Crystal record: TlZn2I5 (C2)

This crystal was built from CsBe2I5 (C2; itself a constructed crystal) by replacing Be by Zn, then replacing Cs by Tl.

Structure relaxed by HSE06 in our DFT code. Also run on that structure: the hybrid HISS+SOC (our DFT code). Relaxed separately: r2SCAN (our DFT code) and the machine-learned potential SevenNet-l3i5.

Computing times, on virtual CPUs of a shared AMD EPYC server
Method | k-points | One run
HSE06 (our DFT code) | 5×5×3 | 66 s on 4 CPUs
HSE06 (VASP) | 3×3×2 | not given
r2SCAN (our DFT code) | 5×5×3 | 77 s on 1 CPU
SCAN (VASP) | 5×5×3 | not given
HISS+SOC (our DFT code) | 3×3×2 | 2.7 min on 6 CPUs
SevenNet-l3i5 | n/a | under 1 s on 1 CPU
One run is the wall time to compute the 8-atom cell from scratch, at fixed geometry with those k-points, plus any analysis of its bands, orbitals and charges, which differs between methods. Semilocal runs correct the energies, forces and stresses of HSE06 (VASP) and HISS+SOC (our DFT code) for a coarse k-mesh, and a single run's time leaves them out.

A machine-learned potential finds that this structure, once disturbed, distorts and gains at least 8 meV per atom. The formation energy's elemental references include the I2 molecule. HISS is a doubly range-separated hybrid on PBE, with exact exchange only at middle range.

Property | HSE06 | r2SCAN | HISS+SOC | SevenNet-l3i5
Band gap (eV) | 4.06 | 3.41 | 3.76 | n/a
Formation energy (eV/atom) | −0.801 | −0.836 | n/a | −0.719
Volume per atom (Å³) | 44.74 | 41.37 | n/a | 45.72
Harmonic-mean electron mass (m_e) | 0.847 | 0.773 | 1.122 | n/a
Harmonic-mean hole mass (m_e) | n/a | n/a | 1.21 | n/a
Highest TO phonon at Γ (cm⁻¹) | n/a | n/a | n/a | 187

In HSE06 the gap is indirect; the conduction edge is mainly Tl p. TASK in the program GPAW has no result, as it didn't converge within the allowed steps.

At 0 K, PBEsol in our DFT code finds a vibration that is very soft or unstable.

The crystal is monoclinic, C2 (No. 5), with a = 13.167 Å, b = 6.339 Å, c = 8.597 Å, β = 93.9°. Its sites are Zn 4c (0.3429, 0.197, 0.411); I 2b (0, 0.944, 1/2), 4c (0.3670, 0.003, 0.152), 4c (0.1876, 0.460, 0.347); Tl 2a (0, 0.884, 0). Zn has 4 I at 2.58 to 2.67 Å.